Relaxed structures: P6/mmm SrAg5(10-10) on Im-3m W(110)

4 cells of SrAg5(10-10) on 14 of W(110), with [1-21-6] along [3-35]; the film is strained by −0.9% and −3.9% in the plane and +3.2% along its normal. The learned potential PET-MAD placed the film on the substrate, for up to three pairs of terminations. DFT then relaxed up to 6 Å on each side of the interface, with the rest of the substrate held and the rest of the film rigid, and the same atoms of each slab alone.

The interface (60 Ag, 12 Sr and 84 W atoms), relaxed in r2SCAN+rVV10:
156
Lattice="-0.9119 10.3168 0 -9.1188 -5.1584 0 0 0 40.32" pbc="T T F"
W -8.206 -3.866 6.945
W -9.118 -1.287 6.945
W -6.382 -1.287 6.945
W -3.647 -1.287 6.945
W -7.294 1.292 6.945
W -4.559 1.292 6.945
W -1.823 1.292 6.945
W -8.206 3.872 6.945
W -5.47 3.871 6.945
W -2.735 3.872 6.945
W -6.382 6.451 6.945
W -3.647 6.451 6.945
W -0.911 6.451 6.945
W -1.823 9.03 6.945
W -9.118 -5.157 9.097
W -7.294 -2.578 9.097
W -4.558 -2.578 9.097
W -8.206 0.001 9.097
W -5.47 0.001 9.097
W -2.734 0.001 9.097
W -9.118 2.581 9.097
W -6.382 2.581 9.097
W -3.646 2.581 9.097
W -0.911 2.58 9.097
W -7.294 5.16 9.097
W -4.558 5.16 9.097
W -1.822 5.16 9.097
W -2.734 7.739 9.097
W -8.207 -3.869 11.325
W -9.119 -1.29 11.325
W -6.383 -1.29 11.325
W -3.647 -1.29 11.325
W -7.295 1.29 11.325
W -4.559 1.29 11.325
W -1.824 1.29 11.325
W -8.207 3.869 11.325
W -5.471 3.869 11.325
W -2.736 3.869 11.325
W -6.383 6.448 11.325
W -3.647 6.448 11.325
W -0.912 6.448 11.325
W -1.824 9.027 11.325
W -7.293 -2.58 13.558
W -4.56 -2.579 13.558
W -8.206 -0.001 13.558
W -5.47 0.001 13.56
W -2.735 -0.001 13.562
W -0.001 0 13.562
W -9.118 2.581 13.561
W -6.383 2.579 13.559
W -3.649 2.579 13.559
W -0.914 2.578 13.561
W -7.297 5.16 13.562
W -4.562 5.158 13.56
W -1.826 5.159 13.558
W -2.738 7.739 13.558
W -8.208 -3.864 15.803
W -9.115 -1.293 15.785
W -6.379 -1.291 15.803
W -3.652 -1.295 15.799
W -7.293 1.292 15.798
W -4.565 1.287 15.8
W -1.824 1.29 15.794
W -8.209 3.869 15.793
W -5.468 3.872 15.799
W -2.74 3.866 15.798
W -3.654 6.45 15.803
W -6.381 6.454 15.799
W -0.918 6.451 15.784
W -1.826 9.023 15.803
W -7.283 -2.563 18.015
W -4.561 -2.577 18.033
W -8.222 -0.008 17.962
W -5.481 -0.011 18.014
W -2.766 -0.037 17.969
W -0.002 0.001 17.972
W -9.132 2.558 17.982
W -6.385 2.596 17.982
W -3.648 2.564 17.981
W -0.902 2.6 17.984
W -7.267 5.197 17.966
W -4.553 5.172 18.014
W -1.81 5.168 17.96
W -2.749 7.721 18.014
Ag -1.859 1.24 20.205
Ag -8.197 3.932 20.199
Ag -8.26 -3.852 20.34
Ag -7.308 1.245 20.264
Ag -2.748 3.931 20.26
Ag -1.796 9.024 20.337
Ag -9.053 -1.24 20.419
Ag -4.585 1.314 20.394
Ag -5.471 3.861 20.393
Ag -1.002 6.413 20.418
Ag -6.34 -1.311 20.5
Ag -3.628 -1.261 20.508
Ag -6.427 6.438 20.497
Ag -3.715 6.488 20.501
Ag -8.546 2.444 22.36
Ag -1.519 2.741 22.357
Ag -3.004 0.547 22.624
Ag -7.068 4.648 22.609
Ag -4.583 -2.575 22.932
Ag -0.482 5.171 23.098
Sr -6.085 0.647 23.304
Sr -3.991 4.526 23.304
Sr -7.883 -3.095 23.356
Sr -2.191 8.277 23.352
Ag -3.559 -0.641 24.946
Ag -8.575 1.939 24.946
Ag -1.508 3.228 24.946
Ag -6.523 5.807 24.946
Ag -5.837 -1.928 25.805
Ag -8.346 -0.64 25.805
Ag -1.279 0.65 25.805
Ag -3.785 1.941 25.805
Ag -6.294 3.229 25.805
Ag -8.8 4.52 25.805
Ag -1.733 5.81 25.805
Ag -4.242 7.098 25.805
Ag -8.119 -3.22 26.663
Ag -6.067 0.649 26.663
Ag -4.015 4.517 26.663
Ag -1.964 8.386 26.663
Ag -7.093 -1.284 28.35
Ag -0.026 0.005 28.35
Ag -5.042 2.584 28.35
Ag -2.99 6.453 28.35
Sr -3.557 -0.638 28.351
Sr -8.572 1.941 28.351
Sr -1.505 3.231 28.351
Sr -6.52 5.81 28.351
Ag -8.12 -3.219 30.008
Ag -6.068 0.65 30.008
Ag -4.017 4.518 30.008
Ag -1.965 8.387 30.008
Ag -5.843 -1.927 30.879
Ag -8.341 -0.642 30.874
Ag -1.274 0.647 30.874
Ag -3.791 1.942 30.879
Ag -6.289 3.227 30.874
Ag -8.806 4.521 30.879
Ag -1.739 5.811 30.879
Ag -4.238 7.095 30.874
Ag -3.561 -0.642 31.71
Ag -8.576 1.937 31.71
Ag -1.509 3.227 31.71
Ag -6.525 5.806 31.71
Sr -8.116 -3.216 33.31
Sr -6.064 0.653 33.31
Sr -4.013 4.522 33.31
Sr -1.961 8.391 33.31
Ag -4.588 -2.571 33.379
Ag -2.536 1.297 33.379
Ag -7.552 3.877 33.379
Ag -0.485 5.166 33.379

The strained slab of P6/mmm SrAg5(10-10) alone (60 Ag and 12 Sr atoms), relaxed in r2SCAN+rVV10:
72
Lattice="-0.9119 10.3168 0 -9.1188 -5.1584 0 0 0 26.88" pbc="T T F"
Ag -8.126 -3.219 6.755
Ag -6.069 0.648 6.755
Ag -4.022 4.519 6.755
Ag -1.967 8.386 6.755
Ag -5.876 -1.916 7.589
Ag -8.319 -0.654 7.589
Ag -1.254 0.632 7.588
Ag -3.823 1.956 7.59
Ag -6.269 3.212 7.587
Ag -8.839 4.535 7.589
Ag -1.772 5.822 7.589
Ag -4.216 7.082 7.589
Ag -3.566 -0.64 8.317
Ag -8.581 1.939 8.318
Ag -1.511 3.227 8.316
Ag -6.526 5.806 8.317
Sr -8.122 -3.219 10.004
Ag -4.59 -2.576 10.041
Sr -6.071 0.65 10.003
Ag -2.538 1.293 10.04
Ag -7.553 3.872 10.041
Sr -4.019 4.519 10.003
Ag -0.487 5.162 10.041
Sr -1.968 8.388 10.004
Ag -3.564 -0.642 11.69
Ag -8.58 1.937 11.69
Ag -1.513 3.227 11.69
Ag -6.528 5.806 11.69
Ag -5.842 -1.929 12.549
Ag -8.351 -0.641 12.549
Ag -1.284 0.649 12.549
Ag -3.79 1.94 12.549
Ag -6.299 3.228 12.549
Ag -8.806 4.519 12.549
Ag -1.738 5.808 12.549
Ag -4.247 7.097 12.549
Ag -8.124 -3.221 13.408
Ag -6.072 0.647 13.408
Ag -4.021 4.516 13.408
Ag -1.969 8.385 13.408
Ag -7.098 -1.286 15.094
Sr -3.562 -0.64 15.095
Ag -0.031 0.004 15.094
Sr -8.577 1.94 15.095
Ag -5.047 2.583 15.094
Sr -1.51 3.229 15.095
Sr -6.525 5.809 15.095
Ag -2.995 6.452 15.094
Ag -8.125 -3.22 16.752
Ag -6.073 0.649 16.752
Ag -4.022 4.517 16.752
Ag -1.97 8.386 16.752
Ag -5.848 -1.928 17.623
Ag -8.346 -0.643 17.619
Ag -1.279 0.646 17.619
Ag -3.796 1.941 17.623
Ag -6.295 3.225 17.619
Ag -8.811 4.52 17.623
Ag -1.744 5.809 17.623
Ag -4.243 7.094 17.619
Ag -3.566 -0.643 18.454
Ag -8.581 1.936 18.454
Ag -1.514 3.226 18.454
Ag -6.53 5.805 18.454
Sr -8.121 -3.217 20.055
Ag -4.593 -2.573 20.123
Sr -6.07 0.652 20.055
Ag -2.541 1.296 20.123
Ag -7.557 3.875 20.123
Sr -4.018 4.521 20.055
Ag -0.49 5.165 20.123
Sr -1.966 8.39 20.055

The interface (60 Ag, 12 Sr and 84 W atoms), relaxed in r2SCAN+rVV10:
156
Lattice="-0.9119 10.3168 0 -9.1188 -5.1584 0 0 0 40.32" pbc="T T F"
W -8.206 -3.866 6.639
W -9.118 -1.287 6.639
W -6.382 -1.287 6.639
W -3.647 -1.287 6.639
W -7.294 1.292 6.639
W -4.559 1.292 6.639
W -1.823 1.292 6.639
W -8.206 3.872 6.639
W -5.47 3.871 6.639
W -2.735 3.872 6.639
W -6.382 6.451 6.639
W -3.647 6.451 6.639
W -0.911 6.451 6.639
W -1.823 9.03 6.639
W -9.118 -5.157 8.79
W -7.294 -2.578 8.79
W -4.558 -2.578 8.79
W -8.206 0.001 8.79
W -5.47 0.001 8.79
W -2.734 0.001 8.79
W -9.118 2.581 8.79
W -6.382 2.581 8.79
W -3.646 2.581 8.79
W -0.911 2.58 8.79
W -7.294 5.16 8.79
W -4.558 5.16 8.79
W -1.822 5.16 8.79
W -2.734 7.739 8.79
W -8.207 -3.869 11.018
W -9.119 -1.29 11.018
W -6.383 -1.29 11.018
W -3.647 -1.29 11.018
W -7.295 1.29 11.018
W -4.559 1.29 11.018
W -1.824 1.29 11.018
W -8.207 3.869 11.018
W -5.471 3.869 11.018
W -2.736 3.869 11.018
W -6.383 6.448 11.018
W -3.647 6.448 11.018
W -0.912 6.448 11.018
W -1.824 9.027 11.018
W -7.295 -2.576 13.249
W -6.383 2.575 13.25
W -7.295 5.157 13.235
W -8.208 0.001 13.255
W -5.469 -0.002 13.255
W -2.737 0.001 13.261
W -0.006 -0.003 13.253
W -9.126 2.575 13.252
W -3.644 2.575 13.254
W -0.916 2.582 13.254
W -4.553 5.16 13.253
W -1.822 5.156 13.261
W -5.464 7.741 13.252
W -2.735 7.737 13.265
W -8.212 -3.859 15.458
W -9.115 -1.287 15.503
W -6.378 -1.288 15.488
W -3.636 -1.293 15.511
W -7.299 1.286 15.491
W -4.562 1.285 15.506
W -1.826 1.283 15.499
W -8.22 3.863 15.46
W -5.466 3.856 15.46
W -2.733 3.874 15.498
W -3.635 6.439 15.511
W -0.922 6.45 15.512
W -6.369 6.451 15.458
W -1.834 9.034 15.513
W -7.294 5.157 17.53
W -9.114 2.619 17.645
W -5.475 7.695 17.637
W -9.094 -5.109 17.702
W -7.257 -2.598 17.674
W -8.212 0.013 17.701
W -5.466 -0.02 17.705
W -2.73 -0.001 17.721
W -6.42 2.593 17.677
W -3.677 2.553 17.658
W -0.881 2.605 17.653
W -4.584 5.11 17.699
W -1.828 5.156 17.721
W -2.736 7.734 17.797
Ag -8.171 -1.765 20.125
Ag -5.478 1.719 20.119
Ag -3.577 5.941 20.125
Ag -1.849 9.464 20.118
Sr -7.278 5.125 20.484
Sr -4.312 -1.408 20.556
Sr -9.322 1.348 20.559
Sr -2.258 2.539 20.56
Ag -8.867 -3.916 21.855
Ag -6.815 -0.031 21.927
Ag -4.767 3.856 21.85
Ag -2.713 7.704 22.106
Ag -6.627 -2.612 22.819
Ag -9.097 -1.326 22.837
Ag -2.013 -0.017 22.822
Ag -4.535 1.265 22.833
Ag -7.006 2.55 22.815
Ag -9.541 3.865 22.817
Ag -2.502 5.108 22.826
Ag -5.005 6.389 22.817
Ag -4.308 -1.33 23.741
Ag -9.325 1.267 23.741
Ag -7.272 5.126 23.735
Ag -2.255 2.545 23.763
Sr -8.865 -3.899 25.363
Sr -6.814 -0.03 25.363
Ag -3.283 0.613 25.361
Ag -8.299 3.192 25.361
Sr -4.762 3.838 25.363
Ag -1.231 4.482 25.361
Ag -6.247 7.061 25.361
Sr -2.71 7.707 25.363
Ag -4.309 -1.323 27.048
Ag -9.324 1.257 27.048
Ag -2.257 2.546 27.048
Ag -7.272 5.125 27.048
Ag -6.586 -2.61 27.907
Ag -9.095 -1.322 27.907
Ag -2.028 -0.032 27.907
Ag -4.534 1.259 27.907
Ag -7.043 2.547 27.907
Ag -9.55 3.838 27.907
Ag -2.483 5.128 27.907
Ag -4.992 6.416 27.907
Ag -8.868 -3.902 28.766
Ag -6.816 -0.033 28.766
Ag -4.765 3.836 28.766
Ag -2.713 7.704 28.766
Ag -7.841 -1.967 30.416
Sr -4.304 -1.321 30.447
Sr -9.319 1.258 30.447
Ag -5.789 1.902 30.416
Sr -2.252 2.548 30.447
Sr -7.268 5.127 30.447
Ag -3.737 5.771 30.416
Ag -1.686 9.639 30.416
Ag -8.867 -3.901 32.176
Ag -6.815 -0.033 32.176
Ag -4.763 3.836 32.176
Ag -2.712 7.705 32.176
Ag -6.551 -2.63 32.844
Ag -9.127 -1.303 32.849
Ag -2.059 -0.013 32.849
Ag -4.5 1.239 32.844
Ag -7.075 2.566 32.849
Ag -9.515 3.818 32.844
Ag -2.448 5.108 32.844
Ag -5.023 6.435 32.849
Ag -4.309 -1.321 33.696
Ag -9.325 1.258 33.696
Ag -2.257 2.547 33.696
Ag -7.273 5.127 33.696

The strained slab of P6/mmm SrAg5(10-10) alone (60 Ag and 12 Sr atoms), relaxed in r2SCAN+rVV10:
72
Lattice="-0.9119 10.3168 0 -9.1188 -5.1584 0 0 0 26.88" pbc="T T F"
Ag -7.836 -1.975 6.741
Ag -5.784 1.894 6.741
Ag -3.732 5.763 6.741
Ag -1.68 9.632 6.741
Sr -4.3 -1.329 6.783
Sr -9.315 1.25 6.783
Sr -2.248 2.54 6.783
Sr -7.264 5.119 6.783
Ag -8.86 -3.91 8.386
Ag -6.809 -0.041 8.386
Ag -4.757 3.828 8.386
Ag -2.705 7.696 8.386
Ag -6.567 -2.628 9.235
Ag -9.104 -1.323 9.234
Ag -2.036 -0.033 9.234
Ag -4.515 1.241 9.235
Ag -7.052 2.546 9.234
Ag -9.53 3.82 9.235
Ag -2.463 5.11 9.235
Ag -5 6.415 9.234
Ag -4.301 -1.331 10.138
Ag -9.316 1.248 10.138
Ag -2.249 2.538 10.138
Ag -7.265 5.117 10.138
Sr -8.858 -3.908 11.787
Sr -6.807 -0.04 11.787
Ag -3.276 0.604 11.786
Ag -8.292 3.183 11.786
Sr -4.755 3.829 11.787
Ag -1.225 4.473 11.786
Ag -6.24 7.052 11.786
Sr -2.703 7.698 11.787
Ag -4.302 -1.332 13.472
Ag -9.317 1.248 13.472
Ag -2.25 2.537 13.472
Ag -7.265 5.116 13.472
Ag -6.579 -2.619 14.331
Ag -9.088 -1.331 14.331
Ag -2.021 -0.041 14.331
Ag -4.528 1.25 14.331
Ag -7.037 2.538 14.331
Ag -9.543 3.829 14.331
Ag -2.476 5.119 14.331
Ag -4.985 6.407 14.331
Ag -8.861 -3.911 15.19
Ag -6.81 -0.042 15.19
Ag -4.758 3.827 15.19
Ag -2.706 7.695 15.19
Ag -7.834 -1.976 16.84
Ag -5.782 1.893 16.84
Ag -3.731 5.762 16.84
Ag -1.679 9.63 16.84
Sr -4.297 -1.33 16.871
Sr -9.313 1.249 16.871
Sr -2.246 2.539 16.871
Sr -7.261 5.118 16.871
Ag -8.86 -3.91 18.6
Ag -6.809 -0.042 18.6
Ag -4.757 3.827 18.6
Ag -2.705 7.696 18.6
Ag -6.545 -2.639 19.268
Ag -9.12 -1.312 19.273
Ag -2.053 -0.022 19.273
Ag -4.493 1.23 19.268
Ag -7.068 2.557 19.273
Ag -9.508 3.809 19.268
Ag -2.441 5.099 19.268
Ag -5.016 6.426 19.273
Ag -4.302 -1.33 20.12
Ag -9.318 1.249 20.12
Ag -2.251 2.538 20.12
Ag -7.266 5.118 20.12
